Relaxed crystal structures

C (R-3m), relaxed in r2SCAN+rVV10:
{"group": "R-3m", "cell": {"a": 2.455, "c": 20.623}, "sites": [["C", "6c", 0, 0, 0.0811], ["C", "6c", 0, 0, 0.2523]]}

BC3 (P6/mmm), relaxed in r2SCAN+rVV10:
{"group": "P6/mmm", "cell": {"a": 5.149, "c": 3.687}, "sites": [["B", "2c", "1/3", "2/3", 0], ["C", "6l", 0.1586, 0.3172, 0]]}

ThC9 (P-3m1), relaxed in r2SCAN+rVV10:
{"group": "P-3m1", "cell": {"a": 4.287, "c": 12.817}, "sites": [["Th", "2d", "1/3", "2/3", 0.1862], ["C", "6g", 0.3335, 0, 0], ["C", "12j", 0.3333, -0.001, 0.3723]]}

ThC7 (C2/m), relaxed in r2SCAN+rVV10:
{"group": "C2/m", "cell": {"a": 7.462, "b": 4.246, "c": 11.288, "beta": 106.93}, "sites": [["Th", "4i", 0.1863, 0, 0.1234], ["C", "4i", 0.4262, 0, 0.0265], ["C", "8j", 0.0622, 0.3329, 0.6476], ["C", "8j", 0.1046, 0.1665, 0.3523], ["C", "8j", 0.2289, 0.1669, 0.6479]]}

Th2C15 (C2/m), no spin, relaxed in r2SCAN+rVV10:
{"group": "C2/m", "cell": {"a": 7.424, "b": 4.274, "c": 11.798, "beta": 95.33}, "sites": [["Th", "4i", 0.794, 0, 0.1565], ["C", "2a", 0, 0, 0], ["C", "4i", 0.1305, 0, 0.086], ["C", "8j", 0.8135, 0.333, 0.3636], ["C", "8j", 0.9798, 0.1662, 0.364], ["C", "8j", 0.6467, 0.1663, 0.3624]]}

Th3C16 (C2), no spin, relaxed in r2SCAN+rVV10:
{"group": "C2", "cell": {"a": 7.349, "b": 4.288, "c": 13.929, "beta": 96.5}, "sites": [["Th", "2a", 0, 0, 0], ["Th", "4c", 0.4339, 0.0796, 0.2064], ["C", "4c", 0.1765, 0.3964, 0.0922], ["C", "4c", 0.2661, 0.644, 0.1357], ["C", "4c", 0.4748, 0.4446, 0.3846], ["C", "4c", 0.4746, 0.7779, 0.3855], ["C", "4c", 0.641, 0.2779, 0.385], ["C", "4c", 0.6413, 0.9449, 0.3852], ["C", "4c", 0.3077, 0.2776, 0.3847], ["C", "4c", 0.3082, 0.9451, 0.3855]]}

ThOsC6 (P6/mmm), relaxed in r2SCAN+rVV10:
{"group": "P6/mmm", "cell": {"a": 4.286, "c": 12.141}, "sites": [["Th", "2e", 0, 0, 0.1599], ["Os", "2c", "1/3", "2/3", 0], ["C", "12n", 0.333, 0, 0.3667]]}

ThIrC6 (P6/mmm), relaxed in r2SCAN+rVV10:
{"group": "P6/mmm", "cell": {"a": 4.294, "c": 12}, "sites": [["Th", "2e", 0, 0, 0.1594], ["Ir", "2c", "1/3", "2/3", 0], ["C", "12n", 0.3329, 0, 0.3652]]}

ThC7 (P-3m1), no spin, relaxed in r2SCAN+rVV10:
{"group": "P-3m1", "cell": {"a": 4.245, "c": 12.025}, "sites": [["Th", "2d", "1/3", "2/3", 0.1168], ["C", "2d", "1/3", "2/3", 0.9151], ["C", "12j", 0.3331, -0.0003, 0.3592]]}

ThC7 (C2/m), relaxed in r2SCAN:
{"group": "C2/m", "cell": {"a": 7.465, "b": 4.249, "c": 11.475, "beta": 106.5}, "sites": [["Th", "4i", 0.1859, 0, 0.1219], ["C", "4i", 0.4259, 0, 0.0259], ["C", "8j", 0.0645, 0.3329, 0.6524], ["C", "8j", 0.1024, 0.1665, 0.3476], ["C", "8j", 0.2312, 0.167, 0.6526]]}

ThRuC6 (P6/mmm), relaxed in r2SCAN+rVV10:
{"group": "P6/mmm", "cell": {"a": 4.287, "c": 12.02}, "sites": [["Th", "2e", 0, 0, 0.156], ["Ru", "2c", "1/3", "2/3", 0], ["C", "12n", 0.333, 0, 0.3653]]}

ThPtC6 (P-3m1), relaxed in r2SCAN:
{"group": "P-3m1", "cell": {"a": 4.295, "c": 12.415}, "sites": [["Th", "2c", 0, 0, 0.1639], ["Pt", "2d", "1/3", "2/3", 0.0468], ["C", "12j", 0.3327, -0.0003, 0.3624]]}

ThPtC6 (P-3m1), relaxed in r2SCAN:
{"group": "P-3m1", "cell": {"a": 4.282, "c": 12.899}, "sites": [["Th", "2d", "1/3", "2/3", 0.1734], ["Pt", "2d", "1/3", "2/3", 0.9361], ["C", "12j", 0.3334, -0.0004, 0.3692]]}
